Relaxed structures from a DFT study of an adlayer of TiCp on Si-terminated C49-TiSi2(021) (axes a < c < b)

They can include metastable forms and reference structures, such as a clean host or a free molecule. Learned potentials proposed many of the starting structures, and made any amorphous part.

A slab (C40H40Si84Ti50), relaxed in rev-vdW-DF2 with the first 70 atoms held:
214
Lattice="14.5656 0 0 -6.4782 13.0456 0 0 0 27.5" pbc="T T F"
Si 7.088 1.365 6
Si 4.082 3.228 6
Si 1.076 5.092 6
Si -1.93 6.956 6
Si 9.629 8.819 6
Si 6.623 10.683 6
Si 3.616 12.547 6
Si 0.186 0.299 6.371
Si 11.745 2.163 6.371
Si 8.739 4.027 6.371
Si 5.732 5.89 6.371
Si 2.726 7.754 6.371
Si -0.28 9.618 6.371
Si -3.286 11.481 6.371
Ti 4.557 0.638 7.026
Ti 1.551 2.502 7.026
Ti -1.455 4.365 7.026
Ti 10.104 6.229 7.026
Ti 7.098 8.092 7.026
Ti 4.091 9.956 7.026
Ti 1.085 11.82 7.026
Ti 9.312 1.595 7.299
Ti 6.306 3.459 7.299
Ti 3.3 5.322 7.299
Ti 0.293 7.186 7.299
Ti -2.713 9.05 7.299
Ti 8.846 10.913 7.299
Ti 5.84 12.777 7.299
Si 2.124 0.07 7.954
Si -0.882 1.933 7.954
Si 10.677 3.797 7.954
Si 7.671 5.661 7.954
Si 4.665 7.524 7.954
Si 1.658 9.388 7.954
Si -1.348 11.252 7.954
Si 6.78 0.868 8.325
Si 3.774 2.732 8.325
Si 0.768 4.595 8.325
Si -2.238 6.459 8.325
Si 9.321 8.323 8.325
Si 6.315 10.186 8.325
Si 3.309 12.05 8.325
Si 10.971 0.914 9.162
Si 7.964 2.778 9.162
Si 4.958 4.641 9.162
Si 1.952 6.505 9.162
Si -1.054 8.369 9.162
Si -4.061 10.232 9.162
Si 7.499 12.096 9.162
Si 1.062 1.712 9.533
Si 12.621 3.576 9.533
Si 9.615 5.44 9.533
Si 6.608 7.303 9.533
Si 3.602 9.167 9.533
Si 0.596 11.031 9.533
Si -2.41 12.894 9.533
Ti 8.439 0.187 10.188
Ti 5.433 2.051 10.188
Ti 2.427 3.915 10.188
Ti -0.579 5.778 10.188
Ti -3.586 7.642 10.188
Ti 7.974 9.506 10.188
Ti 4.967 11.369 10.188
Ti 13.194 1.145 10.46
Ti 10.188 3.008 10.46
Ti 7.182 4.872 10.46
Ti 4.176 6.736 10.46
Ti 1.169 8.599 10.46
Ti -1.837 10.463 10.46
Ti -4.843 12.326 10.46
Si 3.006 1.472 11.103
Si -0.02 3.355 11.108
Si 11.549 5.206 11.132
Si 8.557 7.069 11.109
Si 5.527 8.934 11.11
Si 2.539 10.792 11.11
Si -0.479 12.656 11.106
Si 10.652 0.403 11.526
Si 7.652 2.262 11.521
Si 4.631 4.119 11.51
Si 1.636 5.997 11.511
Si -1.381 7.856 11.516
Si -4.378 9.719 11.51
Si 7.174 11.573 11.518
Si 0.269 0.415 12.336
Si -0.202 9.766 12.289
Si 11.822 2.289 12.367
Si 8.811 4.156 12.361
Si 5.784 6.001 12.362
Si 2.802 7.867 12.402
Si -3.206 11.594 12.376
Si 4.973 1.264 12.726
Si 1.926 3.125 12.715
Si 7.479 8.727 12.706
Si 4.493 10.6 12.736
Si 1.493 12.463 12.733
Si -1.084 5.026 12.759
Si 10.518 6.861 12.754
Ti 9.352 1.67 13.381
Ti 6.329 3.49 13.37
Ti 3.315 5.362 13.365
Ti 0.321 7.213 13.37
Ti -2.705 9.091 13.391
Ti 8.883 10.962 13.361
Ti 5.868 12.819 13.393
Ti 2.47 0.678 13.516
Ti -0.482 2.515 13.51
Ti 11.041 4.402 13.531
Ti 8 6.291 13.506
Ti 5.083 8.097 13.54
Ti 1.998 10.003 13.522
Ti -0.936 11.837 13.53
Si 3.831 2.896 14.178
Si 0.908 4.732 14.222
Si 9.357 8.531 14.225
Si 6.926 0.97 14.274
Si 6.506 10.312 14.263
Si 3.342 12.226 14.286
Si -2.096 6.721 14.455
Si -0.38 9.403 14.604
Si 0.12 0.177 14.701
Si 11.8 2.165 14.788
Si 8.685 4.088 14.78
Si 5.626 5.741 14.752
Si -3.285 11.425 14.829
Si 2.7 7.8 14.861
Ti 4.623 0.824 15.442
Ti 4.283 10.121 15.411
Ti -1.319 4.473 15.475
Ti 10.065 6.424 15.467
Ti -1.313 10.875 16.342
H 10.103 0.423 16.44
H 7.896 1.749 16.419
Ti 10.391 3.395 16.518
H 3.856 3.558 16.494
Ti 4.457 7.151 16.535
Ti -4.514 12.87 16.488
H 6.438 2.987 16.614
H 1.21 3.069 16.576
H 7.676 8.128 16.59
C 4.263 2.602 16.778
C 5.64 2.324 16.937
H 1.017 5.759 16.94
H -0.747 7.912 16.914
H 1.345 9.576 16.888
H 8.605 10.371 16.949
H 6.853 10.483 16.923
H 5.235 12.619 16.883
C 0.356 3.606 16.982
C 8.525 7.568 16.979
H -4.365 9.075 16.959
C 8.677 1.926 17.146
C 5.792 10.486 17.076
C 4.942 11.605 17.122
C 9.882 1.199 17.16
H 2.771 4.759 17.185
C 0.256 5.02 17.166
H 7.656 5.546 17.232
C 9.852 8.068 17.168
H 7.124 12.648 17.202
C 3.51 1.498 17.318
H 13.441 1.979 17.258
C -0.875 3.031 17.333
C 8.517 6.204 17.307
C 5.033 9.323 17.413
C 5.77 1.047 17.54
C -0.686 8.853 17.456
C 0.437 9.728 17.462
C 3.64 11.158 17.483
C -1.032 5.309 17.644
C 10.658 7.005 17.617
C 8.827 11.231 17.569
H 2.753 11.778 17.557
H 2.498 1.64 17.718
C -1.772 4.083 17.722
H 5.442 4.485 17.684
C 3.405 5.43 17.747
C 9.85 5.823 17.684
C 3.694 9.777 17.715
C 8.079 12.44 17.66
C 4.479 0.549 17.813
H 6.701 0.545 17.776
H 5.559 8.457 17.84
H -2.869 7.075 17.893
C 4.799 5.295 17.991
H -1.357 6.281 17.982
H 2.867 9.17 18.056
C 10.69 1.69 18.214
C 8.717 2.88 18.193
H 11.894 3.948 18.318
H 10.102 4.947 18.28
C -1.692 9.439 18.263
C 0.122 10.845 18.278
C 2.95 6.606 18.401
H 1.927 6.975 18.431
C -4.589 11.362 18.39
H -2.217 12.714 18.389
C 0.697 0.271 18.521
H 11.674 1.328 18.504
H 7.935 3.588 18.458
H -2.661 9.01 18.493
H 0.781 11.678 18.509
H -3.846 10.597 18.562
H 0.396 1.278 18.801
C 5.201 6.392 18.785
C -1.19 10.661 18.78
C 9.962 2.725 18.856
C -4.626 12.642 18.982
H 6.212 6.583 19.144
C 4.054 7.173 19.067
H -1.692 11.29 19.51
H 2.586 0.015 19.666
H 10.295 3.291 19.726
H 4.044 8.085 19.658

A slab (C40H40Si84Ti50), relaxed in rev-vdW-DF2 with the first 70 atoms held:
214
Lattice="14.5656 0 0 -6.4782 13.0456 0 0 0 27.5" pbc="T T F"
Si 7.088 1.365 6
Si 4.082 3.228 6
Si 1.076 5.092 6
Si -1.93 6.956 6
Si 9.629 8.819 6
Si 6.623 10.683 6
Si 3.616 12.547 6
Si 0.186 0.299 6.371
Si 11.745 2.163 6.371
Si 8.739 4.027 6.371
Si 5.732 5.89 6.371
Si 2.726 7.754 6.371
Si -0.28 9.618 6.371
Si -3.286 11.481 6.371
Ti 4.557 0.638 7.026
Ti 1.551 2.502 7.026
Ti -1.455 4.365 7.026
Ti 10.104 6.229 7.026
Ti 7.098 8.092 7.026
Ti 4.091 9.956 7.026
Ti 1.085 11.82 7.026
Ti 9.312 1.595 7.299
Ti 6.306 3.459 7.299
Ti 3.3 5.322 7.299
Ti 0.293 7.186 7.299
Ti -2.713 9.05 7.299
Ti 8.846 10.913 7.299
Ti 5.84 12.777 7.299
Si 2.124 0.07 7.954
Si -0.882 1.933 7.954
Si 10.677 3.797 7.954
Si 7.671 5.661 7.954
Si 4.665 7.524 7.954
Si 1.658 9.388 7.954
Si -1.348 11.252 7.954
Si 6.78 0.868 8.325
Si 3.774 2.732 8.325
Si 0.768 4.595 8.325
Si -2.238 6.459 8.325
Si 9.321 8.323 8.325
Si 6.315 10.186 8.325
Si 3.309 12.05 8.325
Si 10.971 0.914 9.162
Si 7.964 2.778 9.162
Si 4.958 4.641 9.162
Si 1.952 6.505 9.162
Si -1.054 8.369 9.162
Si -4.061 10.232 9.162
Si 7.499 12.096 9.162
Si 1.062 1.712 9.533
Si 12.621 3.576 9.533
Si 9.615 5.44 9.533
Si 6.608 7.303 9.533
Si 3.602 9.167 9.533
Si 0.596 11.031 9.533
Si -2.41 12.894 9.533
Ti 8.439 0.187 10.188
Ti 5.433 2.051 10.188
Ti 2.427 3.915 10.188
Ti -0.579 5.778 10.188
Ti -3.586 7.642 10.188
Ti 7.974 9.506 10.188
Ti 4.967 11.369 10.188
Ti 13.194 1.145 10.46
Ti 10.188 3.008 10.46
Ti 7.182 4.872 10.46
Ti 4.176 6.736 10.46
Ti 1.169 8.599 10.46
Ti -1.837 10.463 10.46
Ti -4.843 12.326 10.46
Si 3.002 1.469 11.111
Si -0.013 3.356 11.104
Si 11.549 5.204 11.122
Si 8.557 7.067 11.111
Si 5.535 8.925 11.128
Si 2.546 10.799 11.11
Si -0.481 12.666 11.099
Si 10.659 0.408 11.516
Si 7.652 2.259 11.523
Si 4.632 4.113 11.512
Si 1.633 5.989 11.508
Si -1.384 7.853 11.513
Si -4.38 9.727 11.513
Si 7.165 11.557 11.531
Si 0.224 0.396 12.339
Si 5.794 6.007 12.343
Si -0.204 9.76 12.291
Si 11.825 2.288 12.378
Si 8.816 4.149 12.367
Si 2.806 7.871 12.371
Si -3.214 11.595 12.395
Si 4.963 1.279 12.731
Si 1.943 3.116 12.716
Si -1.08 5.03 12.74
Si 10.525 6.852 12.741
Si 7.491 8.729 12.745
Si 4.508 10.573 12.728
Si 1.472 12.466 12.72
Ti 9.366 1.668 13.382
Ti 6.331 3.48 13.372
Ti 3.319 5.356 13.352
Ti 0.312 7.225 13.361
Ti -2.707 9.102 13.386
Ti 8.875 10.963 13.402
Ti 5.84 12.807 13.405
Ti 2.425 0.676 13.529
Ti -0.47 2.522 13.494
Ti 11.051 4.403 13.525
Ti 8.011 6.27 13.515
Ti 2.001 9.999 13.507
Ti -0.924 11.836 13.502
Ti 5.068 8.093 13.561
Si 0.92 4.741 14.194
Si 9.405 8.492 14.21
Si 3.401 12.26 14.174
Si 6.959 0.979 14.295
Si 3.798 2.909 14.263
Si -2.101 6.723 14.415
Si 6.532 10.224 14.398
Si -0.366 9.448 14.619
Si 0.09 0.226 14.71
Si 5.628 5.701 14.702
Si 11.847 2.202 14.811
Si 8.702 4.012 14.788
Si 2.661 7.698 14.791
Si -3.262 11.528 14.838
Ti 4.675 0.786 15.391
Ti 4.2 10.2 15.407
Ti -1.273 4.529 15.46
Ti 10.074 6.354 15.469
Ti 6.867 11.828 16.313
Ti 4.446 7.082 16.427
H 7.568 7.955 16.421
Ti -1.324 10.961 16.394
H 8.59 1.303 16.469
H 1.377 10.483 16.453
H 1.237 3.162 16.624
Ti 10.464 3.493 16.571
H -4.983 10.727 16.631
H 2.849 12.678 16.582
H 1.183 5.864 16.745
H -2.349 8.247 16.678
H 4.691 3.396 16.766
C 2.389 10.543 16.839
C 3.204 11.693 16.824
H 11.166 0.672 16.944
C 8.4 7.405 16.861
H 6.882 1.926 17.001
C 0.417 3.767 17.002
C 0.376 5.195 17.036
H 7.591 5.35 17.015
H 9.989 8.964 17.036
H 1.303 0.285 17.143
C 4.715 2.365 17.067
H 0.287 8.413 17.113
C 5.877 1.576 17.156
C 8.409 6.041 17.17
C 9.687 7.94 17.184
C 9.207 1.7 17.273
H 3.164 4.473 17.307
C 8.849 11.168 17.299
C 4.489 11.342 17.345
C 3.591 1.551 17.381
H 2.556 1.874 17.402
C -0.822 3.279 17.444
C -1.877 8.934 17.372
C 5.484 0.247 17.523
C 10.571 1.37 17.514
H -1.101 2.232 17.468
C -0.898 5.587 17.496
C 3.122 9.5 17.455
C -5.835 12.566 17.536
H 5.876 4.606 17.576
C 9.717 5.702 17.649
C -0.471 9.054 17.56
C 4.056 0.263 17.696
C -1.67 4.402 17.74
H -1.208 6.607 17.683
C 10.485 6.903 17.7
H 2.712 8.519 17.655
H 5.204 12.075 17.74
C 3.738 5.259 17.785
C 4.418 9.974 17.768
C 5.154 5.347 17.896
H -0.283 12.548 17.887
H -3.059 12.49 18.013
H -3.094 6.991 18.133
H 7.683 9.43 18.112
C 7.846 10.502 18.061
C 8.822 2.683 18.22
C -2.519 9.915 18.176
H 7.848 3.153 18.317
H 9.934 4.848 18.287
H 5.213 9.442 18.275
H -3.584 10.08 18.298
H 11.999 4.383 18.355
C 3.18 6.396 18.415
C 7.637 12.76 18.424
H 2.119 6.596 18.547
C -0.249 10.12 18.468
C 11.014 2.13 18.617
C 5.465 6.552 18.576
H 13.783 0.663 18.836
H 6.465 6.905 18.819
H 0.718 10.474 18.817
C 7.124 11.483 18.769
C 4.246 7.18 18.916
C -1.509 10.636 18.852
H 12.002 2.111 19.064
C 9.936 2.929 19.056
H 6.295 11.299 19.45
H 4.137 8.098 19.484
H -1.668 11.46 19.542
H 9.961 3.616 19.902

A slab (C45H45Si84Ti51, net moment 0.8 μB), relaxed in rev-vdW-DF2 with the first 70 atoms held:
225
Lattice="14.5656 0 0 -6.4782 13.0456 0 0 0 27.5" pbc="T T F"
Si 7.088 1.365 6
Si 4.082 3.228 6
Si 1.076 5.092 6
Si -1.93 6.956 6
Si 9.629 8.819 6
Si 6.623 10.683 6
Si 3.616 12.547 6
Si 0.186 0.299 6.371
Si 11.745 2.163 6.371
Si 8.739 4.027 6.371
Si 5.732 5.89 6.371
Si 2.726 7.754 6.371
Si -0.28 9.618 6.371
Si -3.286 11.481 6.371
Ti 4.557 0.638 7.026
Ti 1.551 2.502 7.026
Ti -1.455 4.365 7.026
Ti 10.104 6.229 7.026
Ti 7.098 8.092 7.026
Ti 4.091 9.956 7.026
Ti 1.085 11.82 7.026
Ti 9.312 1.595 7.299
Ti 6.306 3.459 7.299
Ti 3.3 5.322 7.299
Ti 0.293 7.186 7.299
Ti -2.713 9.05 7.299
Ti 8.846 10.913 7.299
Ti 5.84 12.777 7.299
Si 2.124 0.07 7.954
Si -0.882 1.933 7.954
Si 10.677 3.797 7.954
Si 7.671 5.661 7.954
Si 4.665 7.524 7.954
Si 1.658 9.388 7.954
Si -1.348 11.252 7.954
Si 6.78 0.868 8.325
Si 3.774 2.732 8.325
Si 0.768 4.595 8.325
Si -2.238 6.459 8.325
Si 9.321 8.323 8.325
Si 6.315 10.186 8.325
Si 3.309 12.05 8.325
Si 10.971 0.914 9.162
Si 7.964 2.778 9.162
Si 4.958 4.641 9.162
Si 1.952 6.505 9.162
Si -1.054 8.369 9.162
Si -4.061 10.232 9.162
Si 7.499 12.096 9.162
Si 1.062 1.712 9.533
Si 12.621 3.576 9.533
Si 9.615 5.44 9.533
Si 6.608 7.303 9.533
Si 3.602 9.167 9.533
Si 0.596 11.031 9.533
Si -2.41 12.894 9.533
Ti 8.439 0.187 10.188
Ti 5.433 2.051 10.188
Ti 2.427 3.915 10.188
Ti -0.579 5.778 10.188
Ti -3.586 7.642 10.188
Ti 7.974 9.506 10.188
Ti 4.967 11.369 10.188
Ti 13.194 1.145 10.46
Ti 10.188 3.008 10.46
Ti 7.182 4.872 10.46
Ti 4.176 6.736 10.46
Ti 1.169 8.599 10.46
Ti -1.837 10.463 10.46
Ti -4.843 12.326 10.46
Si 2.978 1.476 11.1
Si 0.003 3.35 11.116
Si 11.563 5.214 11.101
Si 8.541 7.07 11.082
Si 5.523 8.935 11.102
Si 2.528 10.784 11.143
Si -0.465 12.645 11.123
Si 10.638 0.414 11.525
Si 7.656 2.257 11.509
Si 4.644 4.108 11.53
Si 1.62 5.99 11.522
Si -1.371 7.855 11.538
Si -4.378 9.712 11.509
Si 7.165 11.573 11.506
Si 0.267 0.407 12.34
Si 8.838 4.151 12.252
Si 11.819 2.287 12.372
Si 5.808 6 12.368
Si 2.754 7.871 12.402
Si -0.196 9.714 12.43
Si -3.226 11.611 12.362
Si 4.923 1.268 12.671
Si -1.057 5.023 12.71
Si 10.5 6.876 12.709
Si 7.469 8.709 12.687
Si 2.011 3.144 12.779
Si 4.459 10.621 12.789
Si 1.515 12.44 12.767
Ti 8.845 10.914 13.349
Ti 5.857 12.856 13.347
Ti 9.323 1.661 13.438
Ti 6.387 3.488 13.405
Ti 3.362 5.386 13.351
Ti 0.304 7.215 13.422
Ti -2.676 9.111 13.388
Ti 2.495 0.694 13.545
Ti -0.455 2.525 13.517
Ti 11.024 4.434 13.476
Ti 8.092 6.212 13.48
Ti 4.978 8.145 13.525
Ti 2.055 9.984 13.631
Ti -0.991 11.845 13.565
Si 6.786 1.023 14.122
Si 0.955 4.776 14.186
Si 9.408 8.428 14.203
Si 6.391 10.344 14.194
Si 3.941 2.746 14.301
Si -2.293 6.665 14.328
Si 3.442 12.198 14.367
Si 8.738 3.974 14.614
Si 0.048 0.154 14.713
Si -3.464 11.368 14.731
Si 11.778 2.215 14.776
Si 5.734 5.969 14.793
Si 2.649 7.613 14.808
Si -0.276 9.538 14.9
Ti -1.216 4.656 15.384
Ti 7.184 8.273 15.396
Ti 1.187 12.253 15.649
Ti 7.882 2.15 16.045
H 5.795 11.645 16.037
H -4.114 9.016 16.059
H 2.511 3.584 16.157
Ti 5.531 3.882 16.219
Ti -4.593 12.966 16.343
Ti 10.336 0.791 16.366
Ti -1.408 7.749 16.423
H -1.711 12.243 16.389
C 8.85 3.945 16.642
H 9.363 4.923 16.594
H 1.371 5.294 16.732
H 5.975 1.525 16.825
H 0.665 2.652 16.8
Ti 1.338 8.63 16.835
C 3.32 3.687 16.869
C -3.465 8.7 16.863
C 5.393 12.208 16.869
C -0.738 12.349 16.863
H 13.305 0.831 16.995
C 0.043 3.506 17.046
C 0.402 4.872 16.959
H 4.819 9.202 16.98
C 6.422 0.542 17.057
H 3.472 5.886 17.095
H 7.071 10.682 17.105
H 3.963 1.577 17.203
H 10.73 2.936 17.166
C 5.817 8.846 17.212
H -2.319 10.552 17.193
H 7.008 4.958 17.256
C -0.736 5.67 17.309
H 10.449 6.609 17.27
C 6.998 9.623 17.274
C 12.401 0.372 17.373
C 9.645 2.869 17.358
C 7.538 3.983 17.397
C 3.802 4.904 17.411
H 5.534 6.645 17.385
C 6.195 7.498 17.415
H 3.594 11.038 17.38
C 4.051 2.625 17.461
C -1.302 3.454 17.479
C -3.485 7.453 17.534
C 8.09 8.762 17.521
C -2.513 9.53 17.482
C 0.027 11.355 17.535
H 12.677 2.56 17.587
C 7.6 7.437 17.596
H -0.256 10.311 17.639
C 4.233 11.88 17.605
C -1.792 4.752 17.668
H -0.488 6.677 17.747
H 9.116 9.061 17.652
C 7.623 0.305 17.79
H 8.192 6.549 17.799
H 11.765 4.996 17.983
H 4 7.52 18.127
C 1.184 11.956 18.058
H -4.449 10.562 18.24
H 7.7 11.795 18.211
H 8.208 1.052 18.316
C -4.636 11.624 18.306
C -5.897 12.265 18.272
C 4.916 3.173 18.431
C 4.767 4.583 18.401
C 0.785 0.601 18.49
C 11.588 0.769 18.465
C 3.02 7.827 18.45
C -3.646 12.618 18.537
H 0.017 1.361 18.583
H 1.871 5.918 18.575
C -2.562 7.539 18.601
C -1.948 8.817 18.562
H 1.947 11.458 18.634
C 4.067 12.873 18.603
C 2.161 0.815 18.676
C 9.153 2.993 18.75
C 1.907 6.994 18.685
H -2.578 12.448 18.654
C 7.946 3.623 18.776
C 2.67 9.145 18.819
H 2.605 1.77 18.928
H 3.366 9.972 18.876
H 5.329 5.291 19.006
H 11.725 1.645 19.094
H 5.605 2.606 19.051
C 0.861 7.791 19.197
H -2.335 6.753 19.317
C 1.328 9.12 19.281
H -1.249 9.212 19.289
H 3.283 12.926 19.354
H 9.643 2.563 19.625
H -0.082 7.418 19.579
H 7.351 3.788 19.674
H 0.774 9.962 19.687

A slab (C45H45Si84Ti51, net moment 2 μB), relaxed in rev-vdW-DF2 with the first 70 atoms held:
225
Lattice="14.5656 0 0 -6.4782 13.0456 0 0 0 27.5" pbc="T T F"
Si 7.088 1.365 6
Si 4.082 3.228 6
Si 1.076 5.092 6
Si -1.93 6.956 6
Si 9.629 8.819 6
Si 6.623 10.683 6
Si 3.616 12.547 6
Si 0.186 0.299 6.371
Si 11.745 2.163 6.371
Si 8.739 4.027 6.371
Si 5.732 5.89 6.371
Si 2.726 7.754 6.371
Si -0.28 9.618 6.371
Si -3.286 11.481 6.371
Ti 4.557 0.638 7.026
Ti 1.551 2.502 7.026
Ti -1.455 4.365 7.026
Ti 10.104 6.229 7.026
Ti 7.098 8.092 7.026
Ti 4.091 9.956 7.026
Ti 1.085 11.82 7.026
Ti 9.312 1.595 7.299
Ti 6.306 3.459 7.299
Ti 3.3 5.322 7.299
Ti 0.293 7.186 7.299
Ti -2.713 9.05 7.299
Ti 8.846 10.913 7.299
Ti 5.84 12.777 7.299
Si 2.124 0.07 7.954
Si -0.882 1.933 7.954
Si 10.677 3.797 7.954
Si 7.671 5.661 7.954
Si 4.665 7.524 7.954
Si 1.658 9.388 7.954
Si -1.348 11.252 7.954
Si 6.78 0.868 8.325
Si 3.774 2.732 8.325
Si 0.768 4.595 8.325
Si -2.238 6.459 8.325
Si 9.321 8.323 8.325
Si 6.315 10.186 8.325
Si 3.309 12.05 8.325
Si 10.971 0.914 9.162
Si 7.964 2.778 9.162
Si 4.958 4.641 9.162
Si 1.952 6.505 9.162
Si -1.054 8.369 9.162
Si -4.061 10.232 9.162
Si 7.499 12.096 9.162
Si 1.062 1.712 9.533
Si 12.621 3.576 9.533
Si 9.615 5.44 9.533
Si 6.608 7.303 9.533
Si 3.602 9.167 9.533
Si 0.596 11.031 9.533
Si -2.41 12.894 9.533
Ti 8.439 0.187 10.188
Ti 5.433 2.051 10.188
Ti 2.427 3.915 10.188
Ti -0.579 5.778 10.188
Ti -3.586 7.642 10.188
Ti 7.974 9.506 10.188
Ti 4.967 11.369 10.188
Ti 13.194 1.145 10.46
Ti 10.188 3.008 10.46
Ti 7.182 4.872 10.46
Ti 4.176 6.736 10.46
Ti 1.169 8.599 10.46
Ti -1.837 10.463 10.46
Ti -4.843 12.326 10.46
Si 2.993 1.478 11.099
Si -0.007 3.349 11.117
Si 11.545 5.197 11.134
Si 8.544 7.056 11.097
Si 5.533 8.935 11.082
Si 2.523 10.793 11.128
Si -0.466 12.655 11.115
Si 10.651 0.415 11.533
Si 7.666 2.243 11.494
Si 4.623 4.123 11.5
Si 1.614 5.984 11.517
Si -1.364 7.857 11.54
Si -4.377 9.709 11.511
Si 7.173 11.581 11.508
Si 0.282 0.423 12.32
Si -3.22 11.614 12.338
Si 11.804 2.313 12.396
Si 8.808 4.11 12.401
Si 5.806 6.005 12.36
Si 2.765 7.855 12.378
Si -0.183 9.725 12.41
Si 4.951 1.267 12.681
Si -1.081 5.022 12.73
Si 10.504 6.868 12.733
Si 7.484 8.699 12.665
Si 4.477 10.614 12.721
Si 1.5 12.45 12.725
Si 1.983 3.134 12.759
Ti 6.341 3.479 13.273
Ti 3.352 5.366 13.347
Ti 9.337 1.627 13.41
Ti 0.32 7.222 13.423
Ti -2.657 9.117 13.382
Ti 8.855 10.926 13.359
Ti 5.87 12.865 13.367
Ti 2.51 0.691 13.533
Ti -0.475 2.52 13.523
Ti 8.067 6.223 13.53
Ti 4.99 8.16 13.484
Ti -1.002 11.867 13.534
Ti 10.986 4.45 13.593
Ti 2.099 9.965 13.574
Si 6.376 10.342 14.149
Si 6.829 1.131 14.216
Si 0.925 4.758 14.177
Si 9.437 8.443 14.194
Si 3.898 2.784 14.265
Si -2.253 6.677 14.339
Si 3.492 12.152 14.314
Si 0.125 0.178 14.675
Si -3.389 11.4 14.704
Si 8.478 3.808 14.808
Si 5.635 6.017 14.784
Si 2.686 7.588 14.774
Si 11.751 2.271 14.865
Si -0.187 9.642 14.892
Ti 7.23 8.337 15.337
Ti -1.24 4.637 15.441
Ti 1.222 12.15 15.411
H 6.264 11.886 15.77
Ti 5.498 3.809 15.913
H -3.825 9.164 15.909
Ti 10.454 0.598 16.309
H 2.592 3.281 16.444
Ti -1.206 7.818 16.357
Ti -4.55 12.917 16.356
H 6.747 1.699 16.596
Ti 10.22 3.496 16.646
H 1.538 5.154 16.566
C 5.776 12.311 16.639
C -3.208 8.875 16.75
H -1.467 12.668 16.668
C 6.985 0.668 16.843
H 0.624 2.595 16.827
C 0.539 4.835 16.839
Ti 1.516 8.704 16.764
H 13.389 1.134 16.861
C 3.492 3.489 17.008
H -2.036 10.712 17.045
C -0.429 12.65 16.986
C 0.084 3.506 17.063
H 3.529 5.704 17.118
H 10.734 6.785 17.103
H 6.994 10.736 17.109
H 4.209 10.813 17.092
C 12.607 0.486 17.234
C -0.501 5.749 17.227
H 4.99 8.953 17.156
C 7.095 9.675 17.224
C 8.274 0.206 17.276
H 4.34 1.45 17.331
C 6.04 8.736 17.286
C 8.319 8.984 17.307
H 9.294 9.44 17.284
C 3.962 4.76 17.417
H 6.092 6.514 17.433
H 8.764 6.814 17.438
C 6.624 7.454 17.419
C -3.247 7.637 17.428
C 8.032 7.604 17.417
C -2.249 9.7 17.36
C 4.716 11.727 17.372
C 4.396 2.515 17.505
H -0.128 6.779 17.547
H 9.028 0.944 17.634
C -1.207 3.59 17.631
H 7.808 5.128 17.596
C 0.265 11.56 17.564
C -1.564 4.943 17.758
H -0.145 10.583 17.783
C 1.605 11.919 17.76
H 12.718 2.762 17.902
H 7.66 2.508 17.983
H 4.146 7.357 17.95
C 8.567 4.524 18.077
C 5.111 4.561 18.233
H -2.49 5.304 18.166
H 2.361 11.288 18.191
C 8.479 3.134 18.277
C 5.357 3.173 18.301
C 3.21 7.751 18.316
C 11.793 0.66 18.374
H -4.178 10.588 18.422
C -4.44 11.639 18.41
H 7.893 11.625 18.366
C -5.747 12.182 18.374
C 0.841 0.541 18.48
H 1.93 5.935 18.478
C -2.331 7.725 18.506
C -1.704 8.994 18.455
C 4.453 12.584 18.466
C -3.521 12.714 18.526
C 2.205 0.873 18.582
H 0.023 1.246 18.553
C 9.806 4.951 18.606
C 2.048 7.005 18.591
H -2.443 12.622 18.634
H 2.59 1.874 18.729
H 10.137 5.976 18.716
C 2.966 9.096 18.676
H 3.716 9.877 18.708
H 5.662 5.316 18.785
H 6.108 2.693 18.916
C 9.636 2.695 18.953
H 11.864 1.458 19.103
C 10.472 3.814 19.138
C 1.076 7.879 19.122
H -2.112 6.96 19.246
C 1.636 9.175 19.174
H -1.005 9.383 19.186
H 3.706 12.442 19.244
H 9.79 1.704 19.36
H 0.115 7.575 19.52
H 1.161 10.059 19.591
H 11.428 3.819 19.656
